Relaxed structures from a DFT study of these cases:
- a 2-atom Rh cluster on hydroxylated α-Al2O3(0001), with 15.3 bridging OH per nm²
- a single Rh adatom on hydroxylated α-Al2O3(0001), with 15.3 bridging OH per nm²
- a 3-atom Rh cluster on hydroxylated α-Al2O3(0001), with 15.3 bridging OH per nm²
- a 4-atom Rh cluster on hydroxylated α-Al2O3(0001), with 15.3 bridging OH per nm²
- a 5-atom Rh cluster on hydroxylated α-Al2O3(0001), with 15.3 bridging OH per nm²
- a 6-atom Rh cluster on hydroxylated α-Al2O3(0001), with 15.3 bridging OH per nm²

They can include metastable forms and reference structures, such as a clean host or a free molecule. Learned potentials proposed many of the starting structures, and made any amorphous part.

A slab (Al49H21O84Rh2, net moment 4 μB), relaxed in rev-vdW-DF2 with the first 35 atoms held:
156
Lattice="12.5758 0 0 -6.2879 10.891 0 0 0 26" pbc="T T F"
Al 0.001 0 2
Al 8.085 1.556 2
Al 3.594 3.112 2
Al -0.897 4.668 2
Al 7.187 6.224 2
Al 2.696 7.78 2
Al -1.796 9.336 2
O 11.002 0.59 2.137
O 1.299 1.069 2.137
O 3.871 1.453 2.137
O 6.511 2.146 2.137
O 9.383 2.625 2.137
O -0.621 3.009 2.137
O 2.019 3.702 2.137
O 4.892 4.181 2.137
O 7.464 4.565 2.137
O -2.472 5.258 2.137
O 0.401 5.737 2.137
O 2.972 6.121 2.137
O 5.612 6.814 2.137
O -4.091 7.293 2.137
O -1.519 7.677 2.137
O 1.121 8.369 2.137
O 3.994 8.848 2.137
O 6.565 9.233 2.137
O -3.37 9.925 2.137
O -0.498 10.404 2.137
O 2.074 10.788 2.137
Al 5.39 1.038 3.002
Al 0.899 2.594 3.002
Al 8.984 4.149 3.002
Al 4.492 5.705 3.002
Al 0.001 7.261 3.002
Al -4.49 8.817 3.002
Al 3.594 10.373 3.002
Al 2.694 0.52 3.299
Al 10.78 2.075 3.299
Al 6.289 3.632 3.301
Al 1.798 5.187 3.3
Al -2.695 6.741 3.3
Al 5.39 8.298 3.301
Al 0.9 9.854 3.299
O 4.273 0.066 4.3
O 6.788 0.556 4.298
O 9.598 0.933 4.297
O -0.219 1.622 4.297
O 2.298 2.113 4.296
O 5.106 2.488 4.3
O 7.866 3.178 4.3
O 10.381 3.67 4.296
O 0.616 4.046 4.297
O 3.376 4.733 4.299
O 5.891 5.224 4.299
O 8.7 5.603 4.299
O -1.116 6.29 4.3
O 1.399 6.78 4.297
O 4.211 7.157 4.298
O 6.97 7.846 4.301
O -3.092 8.338 4.299
O -0.281 8.714 4.298
O 2.477 9.4 4.3
O 4.992 9.892 4.296
O -4.771 10.269 4.3
Al 12.574 -0.001 5.177
Al 8.087 1.555 5.179
Al 3.592 3.112 5.182
Al -0.899 4.666 5.18
Al 7.187 6.222 5.182
Al 2.699 7.777 5.181
Al -1.793 9.334 5.167
Al 5.389 1.04 5.636
Al 0.892 2.599 5.637
Al 8.979 4.149 5.641
Al 4.49 5.703 5.643
Al 0.002 7.257 5.638
Al -4.495 8.818 5.643
Al 3.591 10.371 5.64
O 8.359 0.12 6.502
O 11.183 0.477 6.505
O 1.106 0.964 6.492
O 3.867 1.664 6.508
O 6.694 2.034 6.506
O 9.199 2.519 6.503
O -0.626 3.232 6.5
O 2.204 3.59 6.502
O 4.707 4.069 6.507
O 7.462 4.789 6.505
O -2.291 5.146 6.508
O 0.216 5.63 6.505
O 2.97 6.341 6.503
O 5.796 6.701 6.508
O 8.303 7.191 6.51
O -1.524 7.895 6.497
O 1.306 8.257 6.505
O 3.81 8.742 6.506
O 6.562 9.455 6.502
O -3.182 9.82 6.52
O -0.683 10.298 6.51
Al 2.669 0.529 7.418
Al 10.781 2.072 7.436
Al 6.292 3.628 7.442
Al 1.799 5.183 7.438
Al -2.696 6.735 7.44
Al 5.392 8.296 7.442
Al 0.913 9.852 7.437
Al -1.798 9.326 7.747
Al 12.549 0.017 7.775
Al 8.066 1.578 7.776
Al 3.572 3.131 7.784
Al -0.921 4.686 7.778
Al 7.162 6.243 7.782
Al 2.675 7.797 7.778
H 4.901 0.653 8.635
O 9.606 1.083 8.625
O 2.423 1.998 8.638
O 5.118 2.625 8.618
O 0.623 4.198 8.626
O 8.708 5.766 8.634
O 4.217 7.308 8.628
O -0.264 8.862 8.617
O -4.759 10.432 8.621
O 4.145 0.006 8.691
O 6.916 0.449 8.657
O -0.419 1.547 8.681
H 0.344 2.169 8.702
O 7.668 3.101 8.69
O 10.517 3.555 8.668
H 8.431 3.721 8.72
O 3.174 4.657 8.691
O 6.023 5.108 8.667
H 3.938 5.277 8.719
O -1.318 6.217 8.685
O 1.535 6.667 8.669
H -0.549 6.831 8.71
O 6.767 7.77 8.691
O -2.942 8.245 8.681
H 7.526 8.395 8.728
O 2.278 9.327 8.688
O 5.132 9.778 8.673
H 3.04 9.949 8.72
H 7.269 0.177 9.519
H 9.775 1.336 9.543
H -1.664 3.267 9.507
H 0.793 4.446 9.545
H 6.396 4.822 9.516
H 1.928 6.38 9.508
H 4.386 7.569 9.544
H -2.552 7.945 9.52
H -0.084 9.063 9.546
H 5.528 9.501 9.515
H 2.66 1.773 9.561
H 5.273 2.823 9.553
H 8.868 6.024 9.552
H -4.633 10.691 9.559
Rh -2.566 10.748 10.803
Rh 2.855 0.297 12.805

A slab (Al49H21O84Rh3, net moment 5 μB), relaxed in r2SCAN+rVV10 with the first 35 atoms held:
157
Lattice="12.5758 0 0 -6.2879 10.891 0 0 0 26" pbc="T T F"
Al 0.001 0 2
Al 8.085 1.556 2
Al 3.594 3.112 2
Al -0.897 4.668 2
Al 7.187 6.224 2
Al 2.696 7.78 2
Al -1.796 9.336 2
O 11.002 0.59 2.137
O 1.299 1.069 2.137
O 3.871 1.453 2.137
O 6.511 2.146 2.137
O 9.383 2.625 2.137
O -0.621 3.009 2.137
O 2.019 3.702 2.137
O 4.892 4.181 2.137
O 7.464 4.565 2.137
O -2.472 5.258 2.137
O 0.401 5.737 2.137
O 2.972 6.121 2.137
O 5.612 6.814 2.137
O -4.091 7.293 2.137
O -1.519 7.677 2.137
O 1.121 8.369 2.137
O 3.994 8.848 2.137
O 6.565 9.233 2.137
O -3.37 9.925 2.137
O -0.498 10.404 2.137
O 2.074 10.788 2.137
Al 5.39 1.038 3.002
Al 0.899 2.594 3.002
Al 8.984 4.149 3.002
Al 4.492 5.705 3.002
Al 0.001 7.261 3.002
Al -4.49 8.817 3.002
Al 3.594 10.373 3.002
Al 2.696 0.52 3.279
Al 10.779 2.075 3.28
Al 6.289 3.629 3.279
Al 1.798 5.187 3.281
Al -2.692 6.742 3.276
Al 5.39 8.299 3.278
Al 0.899 9.855 3.279
O 4.278 0.067 4.275
O 6.79 0.559 4.276
O 9.598 0.932 4.28
O -0.216 1.622 4.282
O 2.297 2.116 4.279
O 5.107 2.49 4.278
O 7.871 3.174 4.276
O 10.383 3.671 4.279
O 0.615 4.046 4.283
O 3.377 4.734 4.282
O 5.886 5.232 4.276
O 8.703 5.599 4.275
O -1.11 6.287 4.279
O 1.399 6.781 4.283
O 4.207 7.157 4.283
O 6.966 7.845 4.274
O -3.092 8.337 4.273
O -0.283 8.711 4.278
O 2.479 9.4 4.281
O 4.993 9.894 4.281
O -4.78 10.267 4.278
Al 7.189 6.222 5.136
Al -1.796 9.335 5.147
Al -0.001 0.001 5.155
Al 8.085 1.554 5.154
Al 3.596 3.111 5.155
Al -0.896 4.665 5.154
Al 2.695 7.779 5.155
Al 5.389 1.035 5.611
Al 0.898 2.593 5.614
Al 8.982 4.148 5.611
Al 4.488 5.706 5.614
Al 0 7.261 5.611
Al -4.493 8.822 5.601
Al 3.59 10.375 5.612
O 7.441 4.779 6.432
O 8.281 7.183 6.438
O -3.18 9.823 6.439
O 8.362 0.119 6.467
O 11.188 0.471 6.474
O 1.112 0.958 6.465
O 3.872 1.679 6.462
O 6.695 2.029 6.465
O 9.2 2.521 6.468
O -0.62 3.232 6.469
O 2.203 3.59 6.472
O 4.705 4.078 6.469
O -2.271 5.151 6.466
O 0.211 5.638 6.49
O 2.974 6.346 6.473
O 5.792 6.711 6.487
O -1.519 7.888 6.459
O 1.306 8.255 6.471
O 3.806 8.745 6.471
O 6.567 9.441 6.478
O -0.681 10.293 6.463
Al 2.703 0.514 7.385
Al 10.782 2.07 7.399
Al 6.288 3.621 7.392
Al 1.804 5.184 7.402
Al -2.715 6.748 7.363
Al 5.376 8.3 7.39
Al 0.9 9.849 7.4
Al -0.013 0.02 7.73
Al 8.062 1.57 7.725
Al 3.572 3.128 7.729
Al -0.913 4.679 7.727
Al 7.168 6.216 7.693
Al 2.674 7.797 7.728
Al -1.812 9.354 7.714
O 8.722 5.715 8.461
O -2.982 8.233 8.503
H 7.575 8.397 8.547
O 6.932 0.438 8.605
O 9.605 1.099 8.573
O -0.423 1.538 8.63
O 2.443 1.994 8.603
O 5.114 2.657 8.57
O 7.66 3.093 8.617
O -2.042 3.561 8.614
H 8.409 3.712 8.641
O 0.625 4.213 8.576
O 3.173 4.65 8.634
O 6.052 5.116 8.616
O 1.553 6.667 8.62
O 4.226 7.335 8.585
O -0.281 8.864 8.564
O 2.274 9.318 8.631
O 5.164 9.763 8.617
O -4.758 10.427 8.559
O -2.22 10.87 8.618
H 4.822 0.592 8.658
H 0.332 2.149 8.663
H 3.931 5.258 8.67
O -1.31 6.212 8.703
H -0.567 6.848 8.679
O 6.849 7.753 8.691
H 3.016 9.946 8.658
H 2.81 1.711 9.444
H 8.852 5.82 9.436
H 7.287 0.168 9.455
H 9.759 1.356 9.483
H 5.285 2.909 9.478
H -1.692 3.294 9.467
H 0.804 4.429 9.491
H 6.443 4.855 9.457
H 1.934 6.39 9.457
H 4.337 7.634 9.489
H -2.893 8.064 9.468
H -0.16 9.086 9.489
H 5.542 9.515 9.465
H -4.557 10.602 9.479
Rh -2.224 6.444 10.818
Rh 7.855 7.275 10.81
Rh -3.466 6.915 12.747

A slab (Al49H21O84Rh3, net moment 5 μB), relaxed in r2SCAN+rVV10 with the first 35 atoms held:
157
Lattice="12.5758 0 0 -6.2879 10.891 0 0 0 26" pbc="T T F"
Al 0.001 0 2
Al 8.085 1.556 2
Al 3.594 3.112 2
Al -0.897 4.668 2
Al 7.187 6.224 2
Al 2.696 7.78 2
Al -1.796 9.336 2
O 11.002 0.59 2.137
O 1.299 1.069 2.137
O 3.871 1.453 2.137
O 6.511 2.146 2.137
O 9.383 2.625 2.137
O -0.621 3.009 2.137
O 2.019 3.702 2.137
O 4.892 4.181 2.137
O 7.464 4.565 2.137
O -2.472 5.258 2.137
O 0.401 5.737 2.137
O 2.972 6.121 2.137
O 5.612 6.814 2.137
O -4.091 7.293 2.137
O -1.519 7.677 2.137
O 1.121 8.369 2.137
O 3.994 8.848 2.137
O 6.565 9.233 2.137
O -3.37 9.925 2.137
O -0.498 10.404 2.137
O 2.074 10.788 2.137
Al 5.39 1.038 3.002
Al 0.899 2.594 3.002
Al 8.984 4.149 3.002
Al 4.492 5.705 3.002
Al 0.001 7.261 3.002
Al -4.49 8.817 3.002
Al 3.594 10.373 3.002
Al 2.694 0.518 3.279
Al 10.781 2.074 3.278
Al 6.29 3.631 3.278
Al 1.796 5.188 3.278
Al -2.694 6.744 3.278
Al 5.391 8.3 3.28
Al 0.899 9.854 3.277
O 4.275 0.067 4.281
O 6.789 0.561 4.275
O 9.599 0.932 4.276
O -0.214 1.619 4.282
O 2.298 2.116 4.278
O 5.105 2.491 4.279
O 7.869 3.176 4.281
O 10.383 3.671 4.276
O 0.615 4.044 4.279
O 3.379 4.73 4.278
O 5.892 5.229 4.28
O 8.698 5.599 4.28
O -1.115 6.289 4.276
O 1.4 6.784 4.272
O 4.209 7.154 4.281
O 6.969 7.843 4.283
O -3.093 8.34 4.278
O -0.286 8.713 4.275
O 2.48 9.4 4.275
O 4.995 9.895 4.277
O -4.777 10.268 4.28
Al 3.592 3.111 5.144
Al 8.09 1.552 5.152
Al -0.898 4.667 5.151
Al 7.189 6.223 5.155
Al 2.694 7.78 5.15
Al -1.796 9.335 5.157
Al -6.287 10.889 5.161
Al 5.389 1.032 5.607
Al 0.895 2.59 5.613
Al 8.985 4.147 5.609
Al 4.49 5.714 5.607
Al -0.005 7.267 5.604
Al -4.493 8.821 5.615
Al 3.593 10.37 5.612
O 8.362 0.121 6.462
O 11.188 0.473 6.471
O 1.115 0.966 6.475
O 3.876 1.681 6.466
O 6.693 2.031 6.466
O 9.198 2.517 6.465
O -0.619 3.232 6.468
O 2.204 3.59 6.475
O 4.712 4.088 6.472
O 7.464 4.787 6.472
O -2.287 5.143 6.465
O 0.206 5.634 6.455
O 2.962 6.333 6.456
O 5.801 6.69 6.49
O 8.304 7.189 6.468
O -1.519 7.904 6.46
O 1.303 8.256 6.458
O 3.805 8.738 6.459
O 6.566 9.453 6.473
O -3.187 9.816 6.473
O -0.684 10.3 6.465
Al 2.696 0.517 7.404
Al 10.784 2.067 7.395
Al 6.296 3.615 7.365
Al 1.766 5.193 7.373
Al -2.675 6.749 7.394
Al 5.387 8.298 7.404
Al 0.9 9.852 7.394
Al 12.556 0.014 7.739
Al 8.067 1.563 7.723
Al 3.59 3.113 7.704
Al -0.926 4.682 7.722
Al 7.201 6.257 7.725
Al 2.662 7.798 7.715
Al -1.814 9.361 7.731
H 3.893 5.35 8.55
O 4.207 7.311 8.534
O 6.928 0.448 8.598
O 9.606 1.096 8.566
O -0.425 1.54 8.631
O 2.466 2.017 8.624
O 5.129 2.711 8.586
O 7.692 3.107 8.61
O 10.522 3.553 8.605
H 8.485 3.674 8.606
O 0.619 4.226 8.585
O 3.193 4.669 8.6
O 8.741 5.778 8.563
O -1.306 6.211 8.619
O 1.546 6.662 8.599
H -0.545 6.816 8.648
O 6.759 7.755 8.648
O -2.94 8.228 8.607
O -0.272 8.88 8.561
O 2.268 9.319 8.616
O 5.13 9.773 8.602
O -4.763 10.444 8.582
O -2.213 10.887 8.626
H 4.835 0.6 8.671
H 0.324 2.158 8.681
O 6.163 5.112 8.725
H 7.5 8.383 8.711
H 3.024 9.927 8.657
H 6.759 4.597 9.299
H 7.269 0.189 9.458
H 9.774 1.318 9.482
H 2.859 1.736 9.457
H 5.207 3.055 9.486
H -1.686 3.286 9.451
H 0.716 4.578 9.476
H 8.906 5.996 9.48
H 1.893 6.445 9.483
H 4.281 7.455 9.497
H -2.572 7.958 9.452
H -0.082 9.075 9.478
H 5.43 9.494 9.472
H -4.609 10.691 9.494
Rh 5.397 5.954 10.741
Rh 3.182 4.745 10.82
Rh 4.126 5.74 12.723

A slab (Al49H21O84Rh3, net moment 5 μB), relaxed in r2SCAN+rVV10 with the first 35 atoms held:
157
Lattice="12.5758 0 0 -6.2879 10.891 0 0 0 26" pbc="T T F"
Al 0.001 0 2
Al 8.085 1.556 2
Al 3.594 3.112 2
Al -0.897 4.668 2
Al 7.187 6.224 2
Al 2.696 7.78 2
Al -1.796 9.336 2
O 11.002 0.59 2.137
O 1.299 1.069 2.137
O 3.871 1.453 2.137
O 6.511 2.146 2.137
O 9.383 2.625 2.137
O -0.621 3.009 2.137
O 2.019 3.702 2.137
O 4.892 4.181 2.137
O 7.464 4.565 2.137
O -2.472 5.258 2.137
O 0.401 5.737 2.137
O 2.972 6.121 2.137
O 5.612 6.814 2.137
O -4.091 7.293 2.137
O -1.519 7.677 2.137
O 1.121 8.369 2.137
O 3.994 8.848 2.137
O 6.565 9.233 2.137
O -3.37 9.925 2.137
O -0.498 10.404 2.137
O 2.074 10.788 2.137
Al 5.39 1.038 3.002
Al 0.899 2.594 3.002
Al 8.984 4.149 3.002
Al 4.492 5.705 3.002
Al 0.001 7.261 3.002
Al -4.49 8.817 3.002
Al 3.594 10.373 3.002
Al 2.696 0.52 3.281
Al 10.78 2.074 3.279
Al 6.287 3.632 3.281
Al 1.799 5.187 3.282
Al -2.694 6.743 3.28
Al 5.39 8.299 3.282
Al 0.899 9.853 3.282
O 4.278 0.065 4.28
O 6.79 0.559 4.277
O 9.6 0.933 4.281
O -0.215 1.621 4.279
O 2.299 2.115 4.277
O 5.106 2.49 4.28
O 7.867 3.178 4.28
O 10.38 3.671 4.274
O 0.614 4.043 4.278
O 3.377 4.735 4.282
O 5.89 5.226 4.279
O 8.694 5.6 4.279
O -1.113 6.288 4.279
O 1.401 6.781 4.282
O 4.206 7.156 4.283
O 6.971 7.846 4.279
O -3.089 8.337 4.279
O -0.282 8.71 4.281
O 2.48 9.402 4.285
O 4.995 9.896 4.279
O -4.771 10.267 4.277
Al 0.007 0 5.148
Al 8.084 1.556 5.146
Al -0.899 4.666 5.145
Al 3.593 3.114 5.159
Al 7.18 6.228 5.154
Al 2.696 7.78 5.163
Al -1.793 9.336 5.155
Al 5.389 1.037 5.608
Al 0.902 2.592 5.608
Al 8.976 4.154 5.601
Al 4.486 5.709 5.616
Al 0.007 7.258 5.612
Al -4.482 8.816 5.608
Al 3.599 10.371 5.616
O 8.364 0.129 6.468
O 11.197 0.475 6.475
O 1.121 0.959 6.463
O 3.877 1.673 6.461
O 6.692 2.033 6.468
O 9.192 2.521 6.455
O -0.635 3.221 6.455
O 2.206 3.584 6.464
O 4.699 4.081 6.474
O 7.457 4.782 6.467
O -2.293 5.144 6.458
O 0.214 5.624 6.466
O 2.969 6.339 6.484
O 5.798 6.697 6.472
O 8.301 7.183 6.462
O -1.517 7.89 6.468
O 1.312 8.25 6.475
O 3.819 8.742 6.464
O 6.575 9.45 6.455
O -3.177 9.803 6.471
O -0.675 10.295 6.461
Al 2.726 0.523 7.397
Al 10.764 2.068 7.361
Al 6.282 3.64 7.384
Al 1.798 5.175 7.401
Al -2.693 6.748 7.38
Al 5.409 8.311 7.397
Al 0.912 9.858 7.384
Al 8.067 1.567 7.717
Al 3.587 3.104 7.742
Al -0.926 4.669 7.708
Al 7.192 6.214 7.727
Al 2.718 7.798 7.743
Al -1.78 9.321 7.729
Al -6.249 10.872 7.716
H 0.409 2.198 8.485
O 0.61 4.227 8.543
H 4.941 0.416 8.646
O 6.886 0.503 8.607
O 9.615 1.129 8.58
O -0.348 1.578 8.571
O 2.441 2.006 8.577
O 5.138 2.798 8.624
O 7.668 3.102 8.608
H 8.507 3.581 8.59
O 10.478 3.582 8.592
O 3.144 4.633 8.635
O 5.993 5.164 8.606
O 8.731 5.893 8.614
O -1.332 6.194 8.61
H -0.489 6.66 8.644
O 1.522 6.713 8.629
O 4.251 7.458 8.634
O 6.779 7.743 8.605
H 7.626 8.201 8.646
O -2.981 8.266 8.603
O -0.243 9.004 8.62
O 2.284 9.345 8.592
O 5.172 9.818 8.602
O -4.726 10.563 8.633
O -2.196 10.849 8.605
H 3.981 5.11 8.669
H 3.045 9.944 8.665
H 4.678 6.653 8.94
H 5.532 1.996 8.972
H 9.15 5.128 9.012
H 0.184 8.222 8.976
H -4.319 9.76 8.965
H 7.162 0.117 9.444
H 9.739 1.422 9.493
H 2.638 1.685 9.46
H -1.792 3.367 9.502
H 0.7 4.202 9.509
H 6.265 4.797 9.452
H 1.849 6.408 9.481
H -2.709 7.902 9.451
H 5.417 9.442 9.451
Rh -0.564 1.714 10.711
Rh 0.625 3.539 11.987
Rh -1.671 3.29 12.151

A slab (Al49H21O84Rh3, net moment 5 μB), relaxed in r2SCAN+rVV10 with the first 35 atoms held:
157
Lattice="12.5758 0 0 -6.2879 10.891 0 0 0 26" pbc="T T F"
Al 0.001 0 2
Al 8.085 1.556 2
Al 3.594 3.112 2
Al -0.897 4.668 2
Al 7.187 6.224 2
Al 2.696 7.78 2
Al -1.796 9.336 2
O 11.002 0.59 2.137
O 1.299 1.069 2.137
O 3.871 1.453 2.137
O 6.511 2.146 2.137
O 9.383 2.625 2.137
O -0.621 3.009 2.137
O 2.019 3.702 2.137
O 4.892 4.181 2.137
O 7.464 4.565 2.137
O -2.472 5.258 2.137
O 0.401 5.737 2.137
O 2.972 6.121 2.137
O 5.612 6.814 2.137
O -4.091 7.293 2.137
O -1.519 7.677 2.137
O 1.121 8.369 2.137
O 3.994 8.848 2.137
O 6.565 9.233 2.137
O -3.37 9.925 2.137
O -0.498 10.404 2.137
O 2.074 10.788 2.137
Al 5.39 1.038 3.002
Al 0.899 2.594 3.002
Al 8.984 4.149 3.002
Al 4.492 5.705 3.002
Al 0.001 7.261 3.002
Al -4.49 8.817 3.002
Al 3.594 10.373 3.002
Al 2.697 0.52 3.28
Al 10.779 2.075 3.28
Al 6.288 3.63 3.282
Al 1.798 5.187 3.283
Al -2.693 6.743 3.28
Al 5.389 8.298 3.279
Al 0.898 9.854 3.281
O 4.276 0.066 4.279
O 6.787 0.56 4.277
O 9.596 0.935 4.279
O -0.214 1.623 4.275
O 2.298 2.115 4.28
O 5.106 2.49 4.281
O 7.868 3.178 4.283
O 10.383 3.67 4.282
O 0.615 4.043 4.283
O 3.379 4.732 4.283
O 5.891 5.228 4.282
O 8.701 5.6 4.281
O -1.114 6.287 4.282
O 1.4 6.78 4.278
O 4.21 7.155 4.281
O 6.971 7.842 4.279
O -3.093 8.336 4.278
O -0.284 8.71 4.278
O 2.477 9.402 4.275
O 4.991 9.897 4.274
O -4.774 10.268 4.275
Al 0.002 0.002 5.135
Al 7.189 6.223 5.146
Al 2.693 7.78 5.149
Al 8.08 1.553 5.155
Al 3.595 3.11 5.158
Al -0.896 4.667 5.156
Al -1.793 9.334 5.152
Al 5.386 1.037 5.616
Al 0.902 2.592 5.611
Al 8.982 4.15 5.612
Al 4.488 5.704 5.616
Al -0.003 7.258 5.615
Al -4.486 8.817 5.606
Al 3.588 10.381 5.609
O 3.796 8.742 6.445
O 6.556 9.44 6.441
O 8.357 0.121 6.459
O 11.199 0.494 6.455
O 1.112 0.958 6.464
O 3.868 1.678 6.469
O 6.693 2.031 6.472
O 9.192 2.517 6.466
O -0.618 3.221 6.476
O 2.206 3.589 6.47
O 4.709 4.078 6.473
O 7.46 4.788 6.465
O -2.285 5.144 6.468
O 0.216 5.625 6.469
O 2.974 6.343 6.47
O 5.797 6.705 6.485
O 8.295 7.186 6.472
O -1.521 7.897 6.465
O 1.303 8.252 6.465
O -3.181 9.814 6.456
O -0.68 10.296 6.464
Al 2.704 0.511 7.404
Al 10.765 2.08 7.375
Al 6.286 3.624 7.394
Al 1.803 5.181 7.398
Al -2.683 6.74 7.4
Al 5.36 8.307 7.365
Al 0.902 9.85 7.39
Al 8.063 1.572 7.735
Al 3.57 3.126 7.736
Al -0.91 4.689 7.732
Al 7.177 6.224 7.709
Al 2.669 7.791 7.723
Al -1.812 9.357 7.723
Al 6.285 10.877 7.686
O 9.626 1.113 8.544
O 5.11 9.794 8.53
O -4.761 10.415 8.526
O 6.945 0.44 8.615
O 2.422 1.998 8.593
H 0.413 2.14 8.617
O 5.115 2.662 8.573
O 7.66 3.101 8.625
O -2.048 3.553 8.585
H 8.42 3.707 8.645
O 0.625 4.203 8.572
O 3.17 4.648 8.634
O 6.053 5.129 8.634
O 8.708 5.772 8.576
O -1.322 6.206 8.631
O 1.55 6.662 8.611
O 4.222 7.352 8.585
O 6.821 7.797 8.629
O -2.961 8.233 8.585
H 7.586 8.41 8.56
O -0.275 8.876 8.566
O 2.276 9.319 8.614
H 3.043 9.916 8.618
O -2.215 10.874 8.622
H 4.822 0.602 8.661
O -0.36 1.535 8.661
H 3.921 5.263 8.681
H -0.577 6.829 8.67
H 6.461 4.809 9.443
H 7.313 0.161 9.457
H 9.857 1.075 9.479
H 2.679 1.72 9.476
H 5.273 2.884 9.49
H -1.809 3.324 9.485
H 0.8 4.425 9.486
H 8.873 6.018 9.487
H 1.923 6.398 9.455
H 4.342 7.719 9.477
H -2.693 8.024 9.482
H -0.112 9.111 9.479
H 5.323 9.613 9.472
H -4.681 10.495 9.488
Rh 6.347 7.997 10.733
Rh -0.499 0.976 10.758
Rh 6.747 10.03 11.788

A slab (Al49H21O84Rh3, net moment 5 μB), relaxed in r2SCAN+rVV10 with the first 35 atoms held:
157
Lattice="12.5758 0 0 -6.2879 10.891 0 0 0 26" pbc="T T F"
Al 0.001 0 2
Al 8.085 1.556 2
Al 3.594 3.112 2
Al -0.897 4.668 2
Al 7.187 6.224 2
Al 2.696 7.78 2
Al -1.796 9.336 2
O 11.002 0.59 2.137
O 1.299 1.069 2.137
O 3.871 1.453 2.137
O 6.511 2.146 2.137
O 9.383 2.625 2.137
O -0.621 3.009 2.137
O 2.019 3.702 2.137
O 4.892 4.181 2.137
O 7.464 4.565 2.137
O -2.472 5.258 2.137
O 0.401 5.737 2.137
O 2.972 6.121 2.137
O 5.612 6.814 2.137
O -4.091 7.293 2.137
O -1.519 7.677 2.137
O 1.121 8.369 2.137
O 3.994 8.848 2.137
O 6.565 9.233 2.137
O -3.37 9.925 2.137
O -0.498 10.404 2.137
O 2.074 10.788 2.137
Al 5.39 1.038 3.002
Al 0.899 2.594 3.002
Al 8.984 4.149 3.002
Al 4.492 5.705 3.002
Al 0.001 7.261 3.002
Al -4.49 8.817 3.002
Al 3.594 10.373 3.002
Al 2.696 0.52 3.279
Al 10.779 2.075 3.278
Al 6.289 3.631 3.282
Al 1.798 5.186 3.28
Al -2.693 6.741 3.278
Al 5.39 8.299 3.279
Al 0.9 9.854 3.279
O 4.277 0.066 4.28
O 6.786 0.559 4.281
O 9.593 0.932 4.277
O -0.218 1.623 4.272
O 2.3 2.115 4.278
O 5.104 2.488 4.284
O 7.866 3.178 4.282
O 10.38 3.67 4.275
O 0.616 4.044 4.277
O 3.379 4.734 4.283
O 5.89 5.229 4.285
O 8.699 5.6 4.279
O -1.112 6.288 4.277
O 1.402 6.782 4.279
O 4.212 7.156 4.284
O 6.971 7.843 4.279
O -3.094 8.339 4.277
O -0.28 8.714 4.277
O 2.479 9.4 4.281
O 4.99 9.894 4.274
O -4.775 10.266 4.277
Al 12.572 0.001 5.142
Al -1.792 9.332 5.141
Al 8.084 1.555 5.156
Al 3.593 3.113 5.159
Al -0.898 4.665 5.151
Al 7.191 6.224 5.152
Al 2.698 7.777 5.154
Al 5.388 1.038 5.616
Al 0.894 2.599 5.607
Al 8.98 4.146 5.61
Al 4.494 5.704 5.618
Al 0.006 7.257 5.61
Al -4.492 8.821 5.605
Al 3.584 10.375 5.608
O 1.101 0.963 6.44
O -1.519 7.896 6.445
O 8.356 0.119 6.466
O 11.179 0.479 6.457
O 3.871 1.662 6.482
O 6.692 2.033 6.473
O 9.192 2.518 6.464
O -0.624 3.233 6.457
O 2.209 3.586 6.467
O 4.709 4.072 6.475
O 7.461 4.789 6.467
O -2.287 5.142 6.459
O 0.221 5.627 6.462
O 2.978 6.343 6.471
O 5.8 6.708 6.491
O 8.296 7.187 6.464
O 1.31 8.255 6.467
O 3.805 8.745 6.466
O 6.552 9.444 6.452
O -3.175 9.824 6.463
O -0.686 10.3 6.48
Al 2.669 0.521 7.375
Al 10.774 2.078 7.389
Al 6.29 3.627 7.401
Al 1.803 5.18 7.397
Al -2.683 6.725 7.384
Al 5.376 8.307 7.389
Al 0.909 9.848 7.401
Al 12.536 0.03 7.705
Al 8.059 1.572 7.731
Al 3.575 3.121 7.739
Al -0.913 4.683 7.722
Al 7.178 6.229 7.723
Al 2.678 7.793 7.726
Al -1.797 9.332 7.697
H 7.572 8.425 8.429
O -2.945 8.216 8.541
O -4.781 10.447 8.496
O 6.931 0.438 8.616
O 9.602 1.097 8.566
O -0.433 1.545 8.611
O 2.436 1.985 8.583
H 0.322 2.156 8.645
O 5.116 2.652 8.583
O 7.662 3.098 8.629
O -2.051 3.558 8.598
O 0.625 4.208 8.569
O 3.172 4.644 8.635
O 6.051 5.123 8.629
O 8.714 5.768 8.572
O -1.32 6.202 8.613
O 1.557 6.663 8.613
O 4.232 7.34 8.588
O 6.845 7.804 8.646
O -0.268 8.864 8.556
O 2.28 9.317 8.628
O 5.146 9.78 8.605
H 4.829 0.567 8.734
H 8.42 3.707 8.656
H 3.927 5.255 8.675
H -0.578 6.827 8.658
H 3.029 9.936 8.654
O -2.209 10.831 8.711
H -1.688 3.288 9.445
H 7.303 0.159 9.456
H 9.781 1.327 9.477
H 2.635 1.725 9.487
H 5.266 2.905 9.493
H 0.78 4.457 9.48
H 6.443 4.83 9.455
H 8.904 6.008 9.483
H 1.931 6.387 9.453
H 4.341 7.659 9.485
H -2.724 8.01 9.464
H -0.12 9.034 9.487
H 5.517 9.585 9.475
H -4.655 10.525 9.466
Rh 7.665 8.396 10.773
Rh -2.94 10.095 10.76
Rh -4.032 9.388 12.702
